Relaxed surfaces of ErAlFe2 (P63/mmc)

Miller indices refer to the conventional cell with roughly a = 5.2 Å, c = 16.5 Å. A slab's termination, or an adsorbate's site, needn't be the most stable one. Unless it was free, the lattice is the bulk crystal's, which may come from another functional.

A (0001) slab (12 Al, 12 Er and 24 Fe atoms), relaxed in r2SCAN:
48
Lattice="5.1779 0 0 0 8.9684 0 0 0 31.8812" pbc="T T F"
Al 0 8.956 7.777
Er 2.589 1.633 8.278
Er 0 5.902 8.31
Fe 0 1.547 9.727
Fe 1.324 8.224 9.719
Fe 3.854 8.224 9.719
Fe 1.284 3.756 9.786
Fe 3.894 3.756 9.786
Fe 2.589 5.993 9.755
Er 2.589 1.506 11.734
Er 0 5.974 11.75
Al 0 0.004 11.775
Al 0 2.971 11.822
Al 2.589 4.491 11.831
Al 2.589 7.496 11.804
Fe 2.589 6.009 13.845
Fe 1.306 8.217 13.849
Fe 3.872 8.217 13.849
Fe 0 1.508 13.857
Fe 1.274 3.723 13.852
Fe 3.904 3.723 13.852
Er 2.589 1.498 15.276
Er 0 5.975 15.285
Al 2.589 4.486 15.937
Al 0 8.967 15.944
Er 0 2.986 16.606
Er 2.589 7.478 16.597
Fe 1.315 0.761 18.029
Fe 3.863 0.761 18.029
Fe 2.589 2.976 18.024
Fe 1.283 5.236 18.033
Fe 3.895 5.236 18.033
Fe 0 7.443 18.037
Al 2.589 1.513 20.06
Er 0 2.978 20.148
Al 2.589 4.48 20.106
Al 0 5.956 20.078
Er 2.589 7.478 20.131
Al 0 8.961 20.051
Fe 1.305 0.727 22.096
Fe 3.873 0.727 22.096
Fe 0 7.46 22.126
Fe 2.589 2.938 22.154
Fe 1.265 5.228 22.162
Fe 3.913 5.228 22.162
Er 0 2.851 23.604
Er 2.589 7.55 23.572
Al 2.589 4.497 24.105

A (0001) slab (6 Al, 6 Er and 12 Fe atoms, net moment 0.9 μB), relaxed in r2SCAN with the first 9 atoms held:
24
Lattice="5.1779 0 0 -2.589 4.4842 0 0 0 31.2181" pbc="T T F"
Fe 0 1.517 13.848
Fe -1.275 3.726 13.848
Fe 1.275 3.726 13.848
Er 2.589 1.495 15.278
Al 0 0 15.941
Er 0 2.989 16.604
Fe 1.314 0.759 18.033
Fe 3.864 0.759 18.033
Fe 2.589 2.967 18.033
Al 0 0 7.813
Er 2.589 1.495 8.229
Fe 0 1.52 9.753
Fe -1.273 3.724 9.753
Fe 1.273 3.724 9.753
Er 2.589 1.495 11.706
Al 0 0 11.795
Al 0 2.989 11.809
Al 0 0 20.083
Al 2.589 1.495 20.072
Er 0 2.989 20.136
Fe 1.31 0.756 22.147
Fe 3.868 0.756 22.147
Fe 2.589 2.972 22.147
Er 0 2.989 23.554

A (10-10) slab (18 Al, 18 Er and 36 Fe atoms), relaxed in r2SCAN:
72
Lattice="5.1779 0 0 0 16.6012 0 0 0 27.2828" pbc="T T F"
Er 0 8.855 7.583
Er 0 16.047 7.583
Al 0 4.15 7.69
Er 0 12.451 7.737
Fe 2.589 10.462 7.807
Fe 2.589 14.439 7.807
Fe 1.252 2.078 8.511
Fe 3.926 2.078 8.511
Fe 1.252 6.223 8.511
Fe 3.926 6.223 8.511
Al 2.589 4.15 8.987
Al 2.589 0.01 9.098
Al 2.589 8.291 9.098
Al 2.589 12.451 9.256
Fe 1.233 10.377 9.829
Fe 3.945 10.377 9.829
Fe 1.233 14.524 9.829
Fe 3.945 14.524 9.829
Er 0 0.636 10.641
Fe 2.589 2.128 10.637
Er 0 4.15 10.626
Fe 2.589 6.173 10.637
Er 0 7.665 10.641
Al 0 12.451 10.679
Er 2.589 8.975 12.127
Fe 0 10.386 12.13
Fe 0 14.516 12.13
Er 2.589 15.927 12.127
Al 2.589 4.15 12.151
Er 2.589 12.451 12.178
Fe 1.32 2.086 12.894
Fe 3.858 2.086 12.894
Fe 1.32 6.214 12.894
Fe 3.858 6.214 12.894
Al 0 0 13.641
Al 0 4.15 13.636
Al 0 8.301 13.641
Al 0 12.451 13.647
Fe 1.32 10.387 14.388
Fe 3.858 10.387 14.388
Fe 1.32 14.515 14.388
Fe 3.858 14.515 14.388
Er 2.589 4.15 15.104
Al 2.589 12.451 15.131
Er 2.589 0.675 15.156
Fe 0 2.086 15.153
Fe 0 6.215 15.153
Er 2.589 7.626 15.156
Al 0 4.15 16.605
Er 0 8.937 16.641
Fe 2.589 10.428 16.645
Fe 2.589 14.473 16.645
Er 0 15.965 16.641
Er 0 12.451 16.656
Fe 1.233 2.077 17.454
Fe 3.945 2.077 17.454
Fe 1.233 6.224 17.454
Fe 3.945 6.224 17.454
Al 2.589 4.15 18.027
Al 2.589 8.31 18.184
Al 2.589 16.591 18.184
Al 2.589 12.451 18.295
Fe 1.252 10.378 18.771
Fe 3.926 10.378 18.771
Fe 1.252 14.523 18.771
Fe 3.926 14.523 18.771
Fe 2.589 2.162 19.476
Er 0 4.15 19.546
Fe 2.589 6.139 19.476
Al 0 12.451 19.593
Er 0 0.553 19.698
Er 0 7.748 19.698

A (10-11) slab (18 Al, 18 Er and 36 Fe atoms, net moment 1.9 μB), relaxed in r2SCAN with the first 24 atoms held:
72
Lattice="5.1779 0 0 2.589 17.1962 0 0 0 27.7415" pbc="T T F"
Fe 1.314 3.852 11.969
Fe 3.864 3.852 11.969
Er 2.589 6.705 11.977
Al 5.178 1.668 12.165
Fe 5.178 8.091 12.328
Er 5.178 15.108 12.699
Er 2.589 10.071 12.886
Fe 2.589 16.482 13.093
Al 5.178 5.675 13.247
Fe 5.178 12.063 13.401
Er 2.589 1.278 13.608
Er 2.589 13.438 13.796
Fe 5.178 3.259 14.166
Al 5.178 9.681 14.329
Er 2.589 4.645 14.517
Fe 1.314 7.497 14.525
Fe 3.864 7.497 14.525
Al 5.178 0.888 15.051
Fe 3.864 15.906 15.225
Fe 6.492 15.906 15.225
Al 5.178 13.688 15.412
Fe 3.864 11.47 15.598
Fe 6.492 11.47 15.598
Al 2.589 9.292 15.772
Er 5.178 7.856 7.593
Al 2.589 2.581 7.795
Fe 1.334 4.828 7.807
Fe 3.844 4.828 7.807
Fe 2.589 9.267 8.163
Er 2.589 16.542 8.335
Er 5.178 11.221 8.538
Al 2.589 6.82 8.848
Fe 2.589 0.366 8.937
Fe 2.589 13.177 9.181
Er 5.178 2.6 9.331
Er 5.178 14.614 9.41
Fe 2.589 4.36 9.812
Fe 3.932 8.655 10.116
Fe 6.424 8.655 10.116
Al 2.589 10.839 10.052
Er 5.178 5.856 10.171
Al 2.589 2.04 10.767
Fe 3.887 17.062 10.886
Fe 6.469 17.062 10.886
Al 2.589 14.891 11.058
Fe 3.909 12.658 11.237
Fe 6.447 12.658 11.237
Al 5.178 10.459 11.428
Er 5.178 5.497 16.322
Fe 1.246 2.676 16.365
Fe 3.932 2.676 16.365
Al 2.589 0.488 16.45
Fe 2.589 6.942 16.714
Er 2.589 13.894 16.995
Er 5.178 8.929 17.24
Fe 5.178 15.344 17.427
Al 2.589 4.49 17.65
Fe 2.589 10.895 17.762
Er 5.178 0.008 17.908
Er 5.178 12.317 18.197
Fe 2.589 2.081 18.308
Fe 1.243 6.337 18.764
Fe 3.935 6.337 18.764
Al 2.589 8.482 18.8
Er 5.178 3.421 18.928
Fe 3.861 14.858 19.392
Fe 6.495 14.858 19.392
Al 5.178 17.056 19.419
Fe 3.877 10.358 19.849
Fe 6.479 10.358 19.849
Al 2.589 12.6 19.814
Al 5.178 8.156 20.076

A (11-24) slab (30 Al, 30 Er and 60 Fe atoms), relaxed in r2SCAN:
120
Lattice="8.9684 0 0 0 19.5664 0 0 0 26.2817" pbc="T T F"
Fe 2.949 3.768 7.854
Fe 6.019 13.551 7.854
Er 7.452 5.144 8.338
Er 1.516 14.926 8.338
Al 8.859 0.715 8.628
Al 0.109 10.499 8.628
Al 5.995 0.743 8.678
Al 4.49 5.671 8.707
Al 2.973 10.526 8.679
Al 4.478 15.454 8.707
Er 2.94 0.876 8.784
Fe 0.757 3.142 8.809
Er 6.028 10.659 8.784
Fe 8.211 12.925 8.809
Fe 5.186 3.184 8.866
Fe 3.951 8.137 8.859
Fe 8.114 8.11 8.879
Fe 3.782 12.967 8.866
Fe 0.854 17.893 8.879
Fe 5.017 17.92 8.859
Er 1.537 6.321 8.991
Er 7.431 16.104 8.991
Fe 7.463 2.494 9.796
Fe 1.505 12.277 9.796
Fe 6.007 7.415 9.86
Fe 2.96 17.198 9.859
Er 2.955 3.775 10.639
Er 6.014 13.558 10.639
Fe 0.722 1.806 10.912
Fe 5.251 1.862 10.912
Al 8.943 4.328 10.897
Fe 3.68 6.775 10.935
Fe 8.23 6.76 10.89
Fe 3.717 11.646 10.912
Fe 8.246 11.59 10.912
Al 0.025 14.111 10.897
Fe 0.738 16.543 10.89
Fe 5.289 16.558 10.935
Er 1.493 9.24 10.978
Al 4.51 9.233 10.964
Al 7.457 9.191 11.002
Al 1.511 18.974 11.002
Al 4.458 19.016 10.964
Er 7.475 19.024 10.978
Er 5.977 4.866 11.264
Er 2.992 14.649 11.264
Fe 1.499 6.09 12.004
Fe 7.469 15.873 12.004
Fe 2.958 1.165 12.05
Fe 6.01 10.949 12.051
Er 7.48 2.384 12.784
Er 1.488 12.167 12.784
Fe 0.757 0.484 13.145
Al 4.484 2.932 13.141
Fe 3.71 5.407 13.117
Fe 8.211 5.38 13.137
Al 2.962 7.824 13.141
Er 5.95 7.824 13.141
Al 8.953 7.824 13.141
Fe 8.211 10.267 13.145
Al 4.484 12.715 13.141
Fe 0.757 15.163 13.137
Fe 5.259 15.19 13.117
Al 0.016 17.607 13.141
Er 3.018 17.607 13.141
Al 6.006 17.607 13.141
Fe 5.259 0.457 13.165
Fe 3.71 10.24 13.165
Er 1.488 3.48 13.497
Er 7.48 13.263 13.497
Fe 6.01 4.699 14.231
Fe 2.958 14.482 14.231
Fe 1.499 9.557 14.278
Fe 7.469 19.34 14.278
Er 2.992 0.998 15.018
Er 5.977 10.781 15.018
Er 1.493 6.407 15.303
Al 4.51 6.415 15.318
Al 7.457 6.456 15.28
Fe 3.68 8.873 15.347
Al 1.511 16.24 15.28
Al 4.458 16.198 15.318
Er 7.475 16.19 15.303
Fe 5.289 18.656 15.347
Al 0.025 1.536 15.385
Fe 3.717 4.001 15.37
Fe 8.246 4.058 15.37
Fe 8.23 8.887 15.392
Al 8.943 11.319 15.385
Fe 0.722 13.841 15.37
Fe 5.251 13.785 15.37
Fe 0.738 18.67 15.392
Er 6.014 2.089 15.643
Er 2.955 11.872 15.643
Fe 6.007 8.232 16.422
Fe 2.96 18.016 16.422
Fe 1.505 3.37 16.486
Fe 7.463 13.153 16.486
Er 1.537 9.326 17.291
Er 7.431 19.109 17.291
Fe 3.782 2.68 17.415
Fe 3.951 7.51 17.422
Fe 8.114 7.537 17.403
Fe 5.186 12.463 17.416
Fe 0.854 17.321 17.403
Fe 5.017 17.294 17.422
Fe 8.211 2.722 17.473
Er 6.028 4.988 17.498
Fe 0.757 12.505 17.472
Er 2.94 14.771 17.498
Al 4.478 0.193 17.575
Al 2.973 5.121 17.603
Al 4.49 9.976 17.575
Al 5.995 14.904 17.603
Al 0.109 5.148 17.654
Al 8.859 14.932 17.654
Er 1.516 0.721 17.944
Er 7.452 10.503 17.943
Fe 6.019 2.096 18.428
Fe 2.949 11.879 18.428
